Relaxed crystal structures

TiV2N3 (P-3m1), relaxed in r2SCAN:
{"group": "P-3m1", "cell": {"a": 2.956, "c": 7.269}, "sites": [["Ti", "1a", 0, 0, 0], ["V", "2d", "1/3", "2/3", 0.3314], ["N", "1b", 0, 0, 0.5], ["N", "2d", "1/3", "2/3", 0.8353]]}

MgV2N3 (Cm), relaxed in r2SCAN:
{"group": "Cm", "cell": {"a": 5.074, "b": 8.746, "c": 5.148, "beta": 109.34}, "sites": [["Mg", "4b", 0, 0.165, 0], ["V", "2a", 0.0326, 0, 0.5074], ["V", "2a", 0.5273, 0, 0.0577], ["V", "4b", 0.49, 0.1739, 0.5087], ["N", "2a", 0.2575, 0, 0.2717], ["N", "2a", 0.7359, 0, 0.7422], ["N", "4b", 0.261, 0.1614, 0.7593], ["N", "4b", 0.2615, 0.3314, 0.2744]]}

LiV3N4 (P63/mmc), relaxed in r2SCAN:
{"group": "P6_3/mmc", "cell": {"a": 2.772, "c": 20.657}, "sites": [["Li", "2a", 0, 0, 0], ["V", "2d", "1/3", "2/3", 0.75], ["V", "4f", "1/3", "2/3", 0.6202], ["N", "4f", "1/3", "2/3", 0.0683], ["N", "4f", "1/3", "2/3", 0.1882]]}

Ti2V4N5 (Cmmm), relaxed in r2SCAN:
{"group": "Cmmm", "cell": {"a": 4.149, "b": 12.367, "c": 4.163}, "sites": [["V", "2b", 0.5, 0, 0], ["V", "2d", 0, 0, 0.5], ["V", "4i", 0, 0.1688, 0], ["Ti", "4j", 0, 0.3377, 0.5], ["N", "2c", 0.5, 0, 0.5], ["N", "4i", 0, 0.3348, 0], ["N", "4j", 0, 0.1661, 0.5]]}

V6N5 (Cmmm), relaxed in r2SCAN:
{"group": "Cmmm", "cell": {"a": 4.151, "b": 12.091, "c": 4.14}, "sites": [["V", "2b", 0.5, 0, 0], ["V", "2d", 0, 0, 0.5], ["V", "4i", 0, 0.1722, 0], ["V", "4j", 0, 0.3316, 0.5], ["N", "2c", 0.5, 0, 0.5], ["N", "4i", 0, 0.3356, 0], ["N", "4j", 0, 0.164, 0.5]]}

GaTiV2N2 (P63/mmc), relaxed in r2SCAN:
{"group": "P6_3/mmc", "cell": {"a": 2.923, "c": 17.965}, "sites": [["Ti", "2a", 0, 0, 0], ["V", "4f", "1/3", "2/3", 0.1318], ["Ga", "2b", 0, 0, 0.25], ["N", "4f", "1/3", "2/3", 0.5688]]}

ZnTiV2N2 (P63/mmc), relaxed in r2SCAN:
{"group": "P6_3/mmc", "cell": {"a": 2.9, "c": 18.104}, "sites": [["Ti", "2a", 0, 0, 0], ["V", "4f", "1/3", "2/3", 0.1312], ["Zn", "2b", 0, 0, 0.25], ["N", "4f", "1/3", "2/3", 0.5689]]}

HfV2N3 (P2/c), relaxed in r2SCAN:
{"group": "P2/c", "cell": {"a": 7.285, "b": 3.115, "c": 5.341, "beta": 91.11}, "sites": [["Hf", "2e", 0, 0.2486, 0.25], ["V", "4g", 0.3459, 0.28, 0.9267], ["N", "2f", 0.5, 0.2416, 0.25], ["N", "4g", 0.1726, 0.2415, 0.5893]]}

HfV2N3 (C2/m), relaxed in r2SCAN:
{"group": "C2/m", "cell": {"a": 5.403, "b": 9.128, "c": 5.265, "beta": 110.6}, "sites": [["Hf", "4g", 0, 0.1684, 0], ["V", "2b", 0, 0.5, 0], ["V", "2c", 0, 0, 0.5], ["V", "4h", 0, 0.6568, 0.5], ["N", "4i", 0.2533, 0, 0.2537], ["N", "8j", 0.2552, 0.3338, 0.2576]]}

ZrV2N3 (Immm), relaxed in r2SCAN:
{"group": "Immm", "cell": {"a": 3.053, "b": 4.432, "c": 9.083}, "sites": [["Zr", "2a", 0, 0, 0], ["V", "4i", 0, 0, 0.3327], ["N", "2d", 0.5, 0, 0.5], ["N", "4j", 0.5, 0, 0.1743]]}

GaHfV2N2 (P63/mmc), relaxed in r2SCAN:
{"group": "P6_3/mmc", "cell": {"a": 3.043, "c": 18.215}, "sites": [["Hf", "2a", 0, 0, 0], ["V", "4f", "1/3", "2/3", 0.1348], ["Ga", "2b", 0, 0, 0.25], ["N", "4f", "1/3", "2/3", 0.5727]]}

ScGeV2N2 (P63/mmc), relaxed in r2SCAN:
{"group": "P6_3/mmc", "cell": {"a": 3.021, "c": 17.874}, "sites": [["Sc", "2a", 0, 0, 0], ["V", "4f", "1/3", "2/3", 0.1367], ["Ge", "2b", 0, 0, 0.25], ["N", "4f", "1/3", "2/3", 0.5752]]}

GaTiV2N2 (P3m1), relaxed in r2SCAN:
{"group": "P3m1", "cell": {"a": 2.88, "c": 9.179}, "sites": [["V", "1a", 0, 0, 0], ["N", "1b", "1/3", "2/3", 0.1363], ["Ti", "1c", "2/3", "1/3", 0.2656], ["Ga", "1a", 0, 0, 0.504], ["V", "1c", "2/3", "1/3", 0.7341], ["N", "1b", "1/3", "2/3", 0.8597]]}
